Relaxed structures from a DFT study of interstitial Pt in SiO2 (P3221)

They can include metastable forms, forms that only their symmetry keeps from distorting, and reference structures, such as a clean host or a free molecule. Many lattices were held, and may come from another functional. Learned potentials proposed many of the starting structures, and made any amorphous part.

A supercell with the defect (96 O, 1 Pt and 48 Si atoms, charge +1, net moment 1 μB), relaxed in HSE06:
145
Lattice="-12.2981 4.2602 0 -2.4596 -12.7805 0 7.3788 4.2602 10.8321" pbc="T T T"
Si -6.073 -10.518 0
Si -8.502 -6.25 0.039
Si -6.135 -2.02 0.039
O -12 -6.07 0.592
O -2.15 -6.018 0.621
O -9.615 -1.608 0.645
O -11.991 2.494 0.617
O -7.098 2.513 0.646
O -4.625 -10.284 0.657
O -7.004 -6.072 0.674
O -4.712 -1.787 0.739
O -2.161 -11.038 1.141
O -4.546 -6.879 1.136
O -2.174 -2.422 1.096
O -4.636 1.754 1.141
O -9.526 -6.708 1.202
O -12.006 -2.475 1.154
O -7.223 -2.506 1.154
O -9.545 1.742 1.158
Si -3.609 -10.795 1.8
Si -5.973 -6.642 1.794
Si -11.025 -6.541 1.779
Si -1.165 -6.507 1.801
Si -3.594 -2.234 1.805
Si -8.652 -2.122 1.8
Si -11.003 1.996 1.792
Si -6.086 2.003 1.792
O -11.502 -7.922 2.442
O -1.666 -7.894 2.441
O -4.001 -3.67 2.431
O 0.767 -3.638 2.447
O -6.61 0.626 2.442
O -6.557 -7.941 2.5
O -9.319 -3.5 2.475
O -1.673 0.611 2.451
Pt -7.6 -4.575 2.793
O -11.061 -5.4 2.938
O -3.519 -9.678 2.959
O -5.774 -5.485 2.995
O -1.106 -5.388 2.962
O -8.499 -1.096 3.006
O -3.53 -1.149 2.992
O 1.369 -1.144 2.951
O -6.004 3.115 2.961
Si -7.537 -8.548 3.64
Si -2.58 -8.544 3.601
Si -0.173 -4.246 3.608
Si -7.508 0.018 3.631
Si -2.598 0.006 3.625
Si -9.987 4.244 3.602
Si -10.222 -4.26 3.66
Si -4.832 -4.265 3.654
O -1.107 -3.104 4.25
O -8.478 -7.389 4.255
O -3.524 -7.421 4.265
O -5.772 -3.146 4.32
O -8.446 1.128 4.301
O -3.541 1.145 4.26
O 1.385 1.128 4.25
O 1.18 -7.407 4.352
O -9.168 -4.897 4.736
O -6.542 -0.66 4.725
O -1.641 -9.155 4.758
O -3.925 -4.906 4.788
O 0.75 -4.87 4.78
O -1.668 -0.605 4.791
O -9.056 3.63 4.766
O -4.152 3.631 4.808
Si -8.583 -6.275 5.415
Si -3.555 -6.33 5.447
Si -6.002 -1.992 5.441
Si -1.154 -1.993 5.422
Si -3.609 2.249 5.435
Si 1.312 2.242 5.413
Si -8.535 2.266 5.437
Si 1.266 -6.225 5.466
O -7.122 -5.97 6.021
O -9.519 -1.774 5.974
O -2.121 -6.133 6.127
O 0.309 -1.771 6.053
O -7.07 2.51 6.054
O -2.153 2.488 6.072
O 2.763 2.489 6.067
O -4.607 -1.676 6.167
O -4.661 -6.758 6.53
O -7.078 -2.534 6.51
O -2.151 -2.495 6.587
O 2.763 -2.484 6.604
O -4.609 1.759 6.598
O 0.308 1.755 6.575
O -7.102 6.015 6.586
O 0.36 -6.68 6.712
Si -6.111 -6.5 7.177
Si -8.528 -2.264 7.158
Si 1.297 -2.256 7.23
Si -6.074 2.003 7.215
Si -1.141 1.999 7.228
Si -1.121 -6.53 7.321
Si -3.58 -2.243 7.279
Si 3.745 2.003 7.251
O -9.079 -3.632 7.798
O -6.571 0.606 7.839
O -4.196 4.902 7.802
O -4.121 -3.637 7.873
O 0.771 -3.633 7.88
O -1.639 0.624 7.899
O 3.225 0.636 7.916
O -1.589 -7.925 7.961
O -6.012 -5.395 8.341
O 3.846 -5.404 8.314
O -1.119 -5.377 8.448
O 1.347 -1.133 8.389
O -6.047 3.13 8.368
O -1.069 3.132 8.374
O 3.834 3.133 8.395
O -3.46 -1.169 8.474
Si 2.32 -8.49 8.997
Si -5.079 -4.267 9.01
Si -7.516 -0.018 8.983
Si -5.117 4.29 8.978
Si -0.148 -4.246 9.055
Si -2.547 0.008 9.078
Si 2.284 -0.01 9.055
Si -0.146 4.256 9.057
O -6.036 -3.134 9.631
O 3.854 -3.124 9.615
O -6.032 5.442 9.626
O 1.387 -7.357 9.655
O -1.07 -3.099 9.713
O -3.498 1.146 9.705
O 1.343 1.113 9.729
O -1.089 5.409 9.661
O -4.186 3.662 10.134
O 5.753 3.697 10.138
O -4.169 -4.887 10.188
O 0.798 -4.86 10.209
O 3.201 -0.657 10.216
O -6.607 -0.641 10.161
O -1.591 -0.579 10.252
O 0.734 3.625 10.252
Si -6.092 -2.026 10.799
Si 3.792 -2.035 10.795
Si -3.663 2.306 10.805
Si 6.236 2.305 10.784
Si -1.172 6.52 10.83
